Relaxed structures: AlAs0.6875Sb0.3125/In0.375Al0.625As on AlAs0.6875Sb0.3125(001)

Each layer is strained to the substrate's lattice, and an alloy is one quasirandom cell.

Bulk In0.375Al0.625As, strained in its (001) plane (In0.375Al0.625As), relaxed in r2SCAN+rVV10:
{"group": "Pm", "cell": {"a": 8.232, "b": 8.232, "c": 11.63, "beta": 90.0}, "sites": [["Al", "1a", 0.5036, 0, 0.0577], ["Al", "1b", 0.5037, 0.5, 0.0581], ["Al", "1b", 0.5042, 0.5, 0.5669], ["Al", "1b", 0.9965, 0.5, 0.0586], ["Al", "2c", 0.2542, 0.2538, 0.8173], ["Al", "2c", 0.7459, 0.2538, 0.3079], ["Al", "2c", 0.7466, 0.2538, 0.8166], ["As", "1a", 0.2495, 0, 0.4376], ["As", "1a", 0.2631, 0, 0.9322], ["As", "1a", 0.7366, 0, 0.928], ["As", "1a", 0.7494, 0, 0.4221], ["As", "1b", 0.2503, 0.5, 0.9416], ["As", "1b", 0.2624, 0.5, 0.4475], ["As", "1b", 0.736, 0.5, 0.4319], ["As", "1b", 0.7501, 0.5, 0.9375], ["As", "2c", 0.5018, 0.2632, 0.6953], ["As", "2c", 0.5123, 0.2501, 0.1756], ["As", "2c", 0.9882, 0.2633, 0.1852], ["As", "2c", 0.9991, 0.25, 0.705], ["In", "1a", 0.5051, 0, 0.5671], ["In", "1a", 0.9941, 0, 0.567], ["In", "1a", 0.9965, 0, 0.0581], ["In", "1b", 0.9945, 0.5, 0.5669], ["In", "2c", 0.2542, 0.2545, 0.3075]]}

A superlattice of the two layers (39 Al, 42 As, 9 In and 6 Sb atoms), relaxed in r2SCAN:
96
Lattice="8.2321 0 0 0 8.2321 0 0 0 34.8994" pbc="T T T"
Al 0.091 8.189 0.712
Al 4.022 8.186 0.715
Al 0.007 4.157 0.826
Al 4.109 4.157 0.85
As 2.054 4.145 2.239
As 6.177 4.147 2.241
As 2.058 8.201 2.186
Sb 6.172 8.201 2.217
Al 2.057 2.039 3.575
Al 2.064 6.193 3.638
Al 6.173 2.149 3.688
Al 6.168 6.082 3.756
As 0.036 2.052 5.019
As 4.078 2.053 5.025
As 0.038 6.181 5.063
As 4.078 6.179 5.104
Al 0.106 4.106 6.392
Al 4.003 4.085 6.43
Al 0.01 0.01 6.452
Al 4.107 0.032 6.488
As 2.038 0.025 7.882
As 6.197 0.036 7.872
As 2.035 4.085 7.889
Sb 6.19 4.093 7.905
Al 2.049 6.163 9.226
Al 1.968 2.063 9.325
Al 6.179 6.298 9.342
Al 6.287 1.949 9.44
Sb 4.087 2.043 10.883
As 0.051 2.055 10.897
Sb 0.04 6.176 10.909
Sb 4.074 6.179 10.897
Al 0.132 0.107 12.4
Al 0.008 4.01 12.439
Al 3.974 0.007 12.504
Al 4.118 4.097 12.507
Sb 6.197 0.028 13.905
As 2.054 4.081 13.877
As 6.184 4.074 13.874
As 2.023 0.031 13.978
Al 2.047 6.137 15.276
Al 6.183 6.056 15.335
Al 2.07 2.093 15.367
Al 6.159 2.164 15.433
As 0.016 6.054 16.666
As 4.1 6.149 16.691
As 4.097 2.078 16.821
As 0.016 2.171 16.758
Al 4.114 8.181 18.141
Al 0.02 4.154 18.2
Al 4.094 4.162 18.172
In 8.229 8.192 18.192
As 6.164 4.227 19.539
As 2.067 4.226 19.578
As 6.047 8.126 19.649
As 2.181 8.124 19.651
In 2.103 2.082 21.091
In 6.129 2.094 21.078
Al 2.093 6.148 21.111
Al 6.137 6.141 21.096
As 8.228 6.173 22.434
As 8.228 2.05 22.601
As 4.119 6.061 22.558
As 4.119 2.159 22.732
Al 4.116 4.149 24.129
In -0.001 4.153 24.124
In 4.117 8.188 24.133
In 8.23 8.187 24.128
As 2.167 4.131 25.63
As 6.065 4.131 25.629
As 2.057 8.226 25.746
As 6.174 8.227 25.745
Al 6.141 6.148 27.049
Al 2.091 2.094 27.06
Al 6.141 2.093 27.057
Al 2.091 6.146 27.053
As 8.229 6.061 28.349
As 8.229 2.171 28.396
As 4.119 2.059 28.519
As 4.119 6.178 28.472
Al 4.125 4.148 29.881
Al 8.222 4.146 29.868
In 0.001 8.206 29.858
Al 4.117 8.205 29.9
As 2.054 4.22 31.228
As 6.177 4.213 31.274
As 2.149 8.141 31.362
As 6.085 8.138 31.365
In 2.073 2.114 32.781
In 6.159 2.083 32.82
Al 2.069 6.13 32.778
Al 6.162 6.151 32.809
As 0.017 6.142 34.194
As 4.098 6.125 34.218
As 0.019 2.086 34.385
As 4.097 2.095 34.415
